Relaxed structures: Fd-3m Si(110) on Ia-3 Ho2O3(110)

4 cells of Si(110) on 1 of Ho2O3(110), with [1-11] along [1-1-1]; the film is strained by −3.3% and −3.3% in the plane and +2.2% along its normal. The learned potential PET-MAD placed the film on the substrate, for up to three pairs of terminations. DFT then relaxed up to 6 Å on each side of the interface, with the rest of the substrate held and the rest of the film rigid, and the same atoms of each slab alone.

The interface (H8Ho40O60Si96), relaxed in r2SCAN+rVV10:
204
Lattice="9.0931 0 0 -3.031 8.573 0 0 0 56" pbc="T T F"
O 5.105 0.793 7.062
Ho 1.711 5.082 7.091
O 3.893 5.097 7.128
O 5.371 7.931 7.06
Ho 4.335 2.896 7.295
O -0.445 5.47 7.261
Ho -1.734 7.216 7.321
O 2.014 3.032 7.388
Ho 7.255 1.172 7.485
O 6.44 3.249 7.455
Ho 4.357 6.539 8.691
O -0.756 8.485 8.709
O 2.009 6.332 8.826
O -0.491 2.248 8.988
Ho -1.49 4.251 8.955
Ho 1.489 8.553 9.022
O 6.551 6.285 9.101
Ho 1.673 2.008 9.312
O 3.996 2.173 9.336
O 6.746 0.083 9.352
Ho -1.327 7.343 10.723
O 6.543 3.222 10.775
O 4.045 5.572 10.752
Ho 7.751 1.348 10.937
O -0.474 5.216 10.856
O 2.035 3.442 11.029
Ho 1.716 5.638 10.955
O 0.839 0.787 11.115
O 0.832 7.784 11.096
Ho 4.363 3.365 11.178
O 3.879 8.567 12.501
Ho 7.381 4.426 12.581
O -2.309 6.666 12.589
O 3.753 1.824 12.734
Ho 1.515 2.143 12.822
Ho 4.546 6.43 12.822
O -0.722 2.463 12.91
O 5.214 4.292 13.143
O 2.309 6.194 13.054
Ho 1.712 8.434 13.063
Ho 7.774 0.933 14.437
O 2.183 3.49 14.513
O -0.848 5.078 14.523
O 0.992 0.848 14.601
Ho 4.35 2.937 14.678
Ho -1.712 7.223 14.678
O 5.593 1.078 14.843
O 5.07 7.323 14.833
O 0.468 7.648 14.755
Ho 1.319 5.497 14.919
O 5.34 4.203 16.214
O 8.101 2.098 16.302
Ho 1.319 2.282 16.294
O 2.563 6.57 16.446
Ho 4.546 0 16.534
Ho -1.516 4.287 16.534
O 3.5 2.003 16.622
Ho 4.743 6.291 16.775
O -2.039 6.475 16.767
O 0.722 4.37 16.855
Ho 4.743 3.076 18.15
O 0.992 1.25 18.235
O 0.468 7.495 18.225
O 5.593 0.925 18.313
Ho 7.774 1.349 18.39
Ho 1.712 5.636 18.39
O 6.91 3.495 18.546
O 5.07 7.725 18.467
O 3.879 5.083 18.556
Ho -1.712 7.64 18.631
O 0.841 4.251 19.916
Ho 4.349 0.135 20.018
O 3.772 2.384 20.056
O 6.784 6.117 20.166
Ho 4.557 6.421 20.238
Ho 1.516 2.121 20.27
O 2.331 6.754 20.286
O 8.34 1.877 20.475
Ho -1.324 4.148 20.476
O -0.857 8.553 20.539
Ho 1.745 5.215 21.825
O 5.157 0.826 22.023
O 4.071 5.11 21.994
O 5.213 7.727 22.036
Ho -1.695 7.253 22.123
Ho 4.355 2.937 22.165
O 6.554 3.388 22.218
O -0.455 5.406 22.234
Ho 7.361 1.181 22.324
O 2.11 3.028 22.275
O 2.177 6.64 23.317
O 2.297 0.109 23.403
O -0.384 2.273 23.515
Ho 4.269 6.52 23.705
Ho -1.282 4.191 23.865
Ho 1.368 8.473 23.923
Ho 1.61 2 24.126
O 6.608 6.24 24.31
O 3.919 2.125 24.429
O 6.684 0.042 24.462
Si -1.91 6.88 25.758
Si 1.083 4.497 25.909
Si 7.116 0.631 25.98
Si 4.26 2.763 25.982
Si 3.397 4.878 25.973
Si 6.528 2.842 26.087
Si 0.341 6.668 26.103
Si 0.235 0.305 26.349
Si 3.413 1.534 27.855
Si 6.421 5.906 27.931
Si 3.35 7.993 27.925
Si 0.4 3.703 28
Si 4.107 5.818 27.967
Si 1.022 7.883 27.973
Si 1.114 1.504 28.104
Si 7.202 3.724 28.087
Si 7.129 0.461 29.915
Si 4.115 2.575 29.894
Si -1.931 6.889 29.931
Si 0.338 0.47 30.027
Si 6.412 2.651 29.99
Si 1.13 4.74 29.96
Si 3.432 4.783 29.961
Si 0.372 6.912 29.989
Si 1.107 1.539 31.924
Si 3.405 1.576 31.924
Si 0.374 3.719 31.924
Si 7.169 3.682 31.924
Si 4.138 5.825 31.924
Si 6.436 5.862 31.924
Si 1.107 7.968 31.924
Si 3.405 8.005 31.924
Si 0.374 0.504 33.887
Si 7.169 0.467 33.887
Si 4.138 2.61 33.887
Si 6.436 2.647 33.887
Si 1.107 4.753 33.887
Si 3.405 4.79 33.887
Si -1.924 6.897 33.887
Si 0.374 6.934 33.887
Si 1.107 1.539 35.85
Si 3.405 1.576 35.851
Si 0.374 3.719 35.851
Si 7.169 3.682 35.85
Si 4.138 5.825 35.85
Si 6.436 5.862 35.851
Si 1.107 7.968 35.85
Si 3.405 8.005 35.851
Si 0.374 0.504 37.814
Si 7.169 0.467 37.814
Si 4.138 2.61 37.814
Si 6.436 2.647 37.814
Si 1.107 4.753 37.814
Si 3.405 4.79 37.814
Si -1.924 6.897 37.814
Si 0.374 6.934 37.814
Si 1.107 1.539 39.777
Si 3.405 1.576 39.777
Si 0.374 3.719 39.777
Si 7.169 3.682 39.777
Si 4.138 5.825 39.777
Si 6.436 5.862 39.777
Si 1.107 7.968 39.777
Si 3.405 8.005 39.777
Si 0.374 0.504 41.741
Si 7.169 0.467 41.74
Si 4.138 2.61 41.74
Si 6.436 2.647 41.741
Si 1.107 4.753 41.74
Si 3.405 4.79 41.741
Si -1.924 6.897 41.74
Si 0.374 6.934 41.741
Si 1.109 1.542 43.695
Si 3.405 1.575 43.696
Si 0.374 3.718 43.696
Si 7.171 3.685 43.695
Si 4.14 5.828 43.695
Si 6.436 5.862 43.696
Si 1.109 7.971 43.695
Si 3.405 8.005 43.696
Si 0.38 0.509 45.653
Si 7.169 0.466 45.652
Si 4.138 2.609 45.652
Si 6.442 2.652 45.653
Si 1.107 4.752 45.652
Si 3.411 4.795 45.653
Si -1.924 6.895 45.652
Si 0.38 6.939 45.653
Si 1.107 1.544 47.613
Si 3.406 1.58 47.612
Si 0.375 3.723 47.612
Si 7.169 3.687 47.613
Si 4.138 5.83 47.613
Si 6.437 5.866 47.612
Si 1.107 7.973 47.613
Si 3.406 8.009 47.612
H 6.971 0.192 48.785
H 0.57 0.788 48.783
H 3.939 2.335 48.785
H 6.632 2.931 48.783
H 0.908 4.478 48.785
H 3.601 5.075 48.783
H -2.123 6.622 48.785
H 0.57 7.218 48.783

The strained slab of Fd-3m Si(110) alone (H8Si96), relaxed in r2SCAN+rVV10:
104
Lattice="9.0931 0 0 -3.031 8.573 0 0 0 38.4" pbc="T T F"
Si 0.473 0.641 7.668
Si 6.535 2.784 7.668
Si 3.504 4.927 7.668
Si 0.473 7.071 7.668
Si 7.378 0.762 8.421
Si 4.347 2.905 8.421
Si 1.316 5.048 8.421
Si -1.715 7.192 8.421
Si 1.04 1.433 9.863
Si 7.102 3.577 9.864
Si 4.071 5.72 9.863
Si 1.04 7.863 9.863
Si 3.35 1.485 9.956
Si 0.319 3.628 9.956
Si 6.381 5.772 9.956
Si 3.35 7.915 9.956
Si 0.331 0.431 11.877
Si 7.118 0.385 11.927
Si 4.087 2.529 11.927
Si 6.393 2.574 11.877
Si 1.056 4.672 11.927
Si 3.361 4.717 11.877
Si -1.975 6.815 11.927
Si 0.33 6.861 11.877
Si 1.048 1.443 13.87
Si 3.346 1.48 13.87
Si 0.315 3.623 13.87
Si 7.11 3.586 13.87
Si 4.079 5.729 13.87
Si 6.377 5.766 13.87
Si 1.048 7.873 13.87
Si 3.346 7.91 13.87
Si 0.315 0.408 15.834
Si 7.11 0.371 15.834
Si 4.079 2.515 15.834
Si 6.377 2.552 15.834
Si 1.048 4.658 15.834
Si 3.346 4.695 15.834
Si -1.983 6.801 15.834
Si 0.315 6.838 15.834
Si 1.048 1.443 17.797
Si 3.346 1.48 17.797
Si 0.315 3.623 17.797
Si 7.11 3.586 17.797
Si 4.079 5.729 17.797
Si 6.377 5.766 17.797
Si 1.048 7.873 17.797
Si 3.346 7.91 17.797
Si 0.315 0.408 19.761
Si 7.11 0.371 19.76
Si 4.079 2.515 19.76
Si 6.377 2.552 19.761
Si 1.048 4.658 19.76
Si 3.346 4.695 19.761
Si -1.983 6.801 19.76
Si 0.315 6.838 19.761
Si 1.048 1.443 21.724
Si 3.346 1.48 21.724
Si 0.315 3.623 21.724
Si 7.11 3.586 21.724
Si 4.079 5.729 21.724
Si 6.377 5.766 21.724
Si 1.048 7.873 21.724
Si 3.346 7.91 21.724
Si 0.315 0.408 23.687
Si 7.11 0.371 23.687
Si 4.079 2.515 23.687
Si 6.377 2.552 23.687
Si 1.048 4.658 23.687
Si 3.346 4.695 23.687
Si -1.983 6.801 23.687
Si 0.315 6.838 23.687
Si 1.05 1.446 25.642
Si 3.346 1.48 25.643
Si 0.315 3.623 25.643
Si 7.112 3.589 25.642
Si 4.081 5.733 25.642
Si 6.377 5.766 25.643
Si 1.05 7.876 25.642
Si 3.346 7.909 25.643
Si 0.32 0.413 27.599
Si 7.109 0.37 27.599
Si 4.078 2.513 27.599
Si 6.383 2.557 27.599
Si 1.047 4.657 27.599
Si 3.351 4.7 27.599
Si -1.984 6.8 27.599
Si 0.32 6.843 27.599
Si 1.048 1.448 29.559
Si 3.347 1.484 29.559
Si 0.316 3.627 29.559
Si 7.11 3.591 29.559
Si 4.079 5.734 29.559
Si 6.378 5.771 29.559
Si 1.048 7.878 29.559
Si 3.347 7.914 29.559
H 6.911 0.096 30.731
H 0.511 0.693 30.73
H 3.88 2.24 30.731
H 6.573 2.836 30.73
H 0.849 4.383 30.731
H 3.542 4.979 30.73
H -2.182 6.526 30.731
H 0.511 7.122 30.73

The interface (H8Ho40O60Si96), relaxed in r2SCAN+rVV10:
204
Lattice="9.0931 0 0 -3.031 8.573 0 0 0 56" pbc="T T F"
O 3.809 2.333 7.121
O 0.842 4.227 7.063
Ho 4.295 0.214 7.241
O 6.609 5.887 7.274
O 2.426 6.913 7.309
Ho 1.524 2.198 7.424
Ho 4.576 6.478 7.462
O -0.674 1.921 7.631
Ho -1.246 4.128 7.612
O 2.256 0.013 7.676
Ho 1.705 5.299 8.783
O 5.21 7.761 9.033
O 5.203 0.79 9.085
O 4.006 5.184 9.061
Ho -1.695 7.21 9.107
Ho 4.366 2.966 9.176
O 6.547 3.356 9.329
O -0.467 5.348 9.323
Ho 7.418 1.241 9.437
O 2.053 3.067 9.354
O -0.733 8.477 10.747
O 2.029 6.371 10.82
Ho 4.343 6.563 10.863
O -0.46 2.288 11.014
Ho -1.501 4.295 11.086
Ho 1.511 8.571 11.097
O 6.536 6.288 11.152
Ho 1.721 2.015 11.314
O 4.027 2.207 11.31
O 6.798 0.069 11.411
Ho -1.319 7.362 12.724
O 6.531 3.208 12.8
O 4.023 5.537 12.809
O -0.469 5.212 12.888
Ho 7.774 1.349 12.965
O 2.039 3.439 13.042
Ho 1.712 5.636 12.965
O 0.848 0.797 13.13
O 0.848 7.782 13.12
Ho 4.35 3.354 13.206
O 3.879 8.567 14.5
Ho 7.381 4.426 14.58
O -2.309 6.666 14.588
O 3.753 1.824 14.733
Ho 1.515 2.143 14.821
Ho 4.546 6.43 14.821
O -0.722 2.463 14.909
O 5.214 4.292 15.142
O 2.309 6.194 15.053
Ho 1.712 8.434 15.062
Ho 7.774 0.933 16.436
O 2.183 3.49 16.512
O -0.848 5.078 16.522
O 0.992 0.848 16.6
Ho 4.35 2.937 16.677
Ho -1.712 7.223 16.677
O 5.593 1.078 16.842
O 5.07 7.323 16.832
O 0.468 7.648 16.754
Ho 1.319 5.497 16.918
O 5.34 4.203 18.213
O 8.101 2.098 18.301
Ho 1.319 2.282 18.293
O 2.563 6.57 18.445
Ho 4.546 0 18.533
Ho -1.516 4.287 18.533
O 3.5 2.003 18.621
Ho 4.743 6.291 18.774
O -2.039 6.475 18.766
O 0.722 4.37 18.854
O 0.999 1.25 20.246
Ho 4.735 3.068 20.209
O 5.573 0.921 20.342
O 0.457 7.52 20.256
Ho 7.759 1.33 20.36
Ho 1.694 5.635 20.383
O 5.07 7.719 20.444
O 6.95 3.496 20.508
O 3.857 5.106 20.516
Ho -1.742 7.641 20.621
Ho 4.278 0.149 22.029
O 3.636 2.281 21.983
O 0.785 4.266 21.965
O 6.739 6.119 22.199
Ho 4.471 6.396 22.231
Ho 1.476 2.113 22.277
O 2.269 6.821 22.315
O 8.427 1.688 22.457
Ho -1.421 4.106 22.465
O -0.919 8.505 22.597
O 6.222 2.849 23.27
O 3.741 4.862 23.411
Ho 1.7 5.242 23.801
Ho 7.201 1.113 24.102
Ho 4.306 2.991 24.13
Ho -1.78 7.204 24.083
O 4.999 0.762 24.337
O 1.988 3.066 24.412
O 5.131 7.591 24.357
O -0.614 5.354 24.464
Si 4.65 0.299 25.972
Si 1.656 2.536 26.016
Si -1.167 4.782 26.032
Si 5.613 4.775 25.999
Si 4.732 6.911 25.968
Si 2.368 0.359 26.074
Si -0.615 2.566 26.119
Si 2.439 6.756 26.093
Si 5.503 1.558 27.856
Si 2.548 3.695 27.906
Si 5.534 7.99 27.926
Si 4.866 3.784 27.976
Si -0.465 5.865 27.987
Si 7.796 1.578 28.08
Si 1.825 5.866 28.112
Si -1.264 8.021 28.092
Si 4.822 0.556 29.908
Si 1.812 2.679 29.919
Si -1.242 4.815 29.944
Si 4.834 6.958 29.933
Si 2.528 0.502 30.001
Si -0.498 2.642 29.985
Si 5.549 4.769 29.972
Si 2.545 6.953 30.011
Si 5.553 1.561 31.921
Si 7.851 1.598 31.921
Si 2.522 3.705 31.921
Si 4.82 3.742 31.921
Si -0.509 5.848 31.921
Si 1.789 5.885 31.921
Si -1.242 8.028 31.921
Si 5.553 7.991 31.921
Si 2.522 0.49 33.885
Si 4.82 0.527 33.885
Si -0.509 2.633 33.885
Si 1.789 2.67 33.885
Si -1.242 4.813 33.885
Si 5.553 4.776 33.885
Si 2.522 6.92 33.885
Si 4.82 6.957 33.885
Si 5.553 1.561 35.848
Si 7.851 1.598 35.848
Si 2.522 3.705 35.848
Si 4.82 3.742 35.848
Si -0.509 5.848 35.848
Si 1.789 5.885 35.848
Si -1.242 8.028 35.848
Si 5.553 7.991 35.848
Si 2.522 0.49 37.811
Si 4.82 0.527 37.812
Si -0.509 2.633 37.811
Si 1.789 2.67 37.812
Si -1.242 4.813 37.812
Si 5.553 4.776 37.811
Si 2.522 6.92 37.811
Si 4.82 6.957 37.812
Si 5.553 1.561 39.775
Si 7.851 1.598 39.775
Si 2.522 3.705 39.775
Si 4.82 3.742 39.775
Si -0.509 5.848 39.775
Si 1.789 5.885 39.775
Si -1.242 8.028 39.775
Si 5.553 7.991 39.775
Si 2.522 0.49 41.738
Si 4.82 0.527 41.738
Si -0.509 2.633 41.738
Si 1.789 2.67 41.738
Si -1.242 4.813 41.738
Si 5.553 4.776 41.738
Si 2.522 6.92 41.738
Si 4.82 6.957 41.738
Si 5.555 1.565 43.693
Si 7.852 1.598 43.694
Si 2.524 3.708 43.693
Si 4.821 3.741 43.694
Si -0.507 5.851 43.693
Si 1.79 5.885 43.694
Si -1.241 8.028 43.694
Si 5.555 7.994 43.693
Si 2.522 0.488 45.649
Si -0.509 2.632 45.649
Si 5.553 4.775 45.649
Si 2.522 6.918 45.649
Si 4.826 0.532 45.65
Si 1.795 2.675 45.65
Si -1.236 4.818 45.65
Si 4.826 6.962 45.65
Si 5.553 1.566 47.61
Si 7.852 1.603 47.61
Si 2.522 3.71 47.61
Si 4.821 3.746 47.61
Si -0.509 5.853 47.61
Si 1.79 5.889 47.61
Si -1.241 8.032 47.61
Si 5.553 7.996 47.61
H 2.324 0.215 48.782
H 5.016 0.811 48.781
H -0.707 2.358 48.782
H 1.985 2.954 48.781
H 5.355 4.501 48.782
H -1.046 5.098 48.781
H 2.324 6.644 48.782
H 5.016 7.241 48.781
